Relaxed structures from a DFT study of Ti2Zn (I4/mmm)

They can include metastable forms and reference structures, such as a clean host or a free molecule. Learned potentials proposed many of the starting structures, and made any amorphous part.

A crystal (Ti2Zn), relaxed in rev-vdW-DF2:
3
Lattice="0 -2.9848 0 -2.9848 0 0 1.4924 -1.4924 -5.3974" pbc="T T T"
Ti 0 -2.985 -3.624
Ti -1.492 -1.492 -1.774
Zn 0 0 0
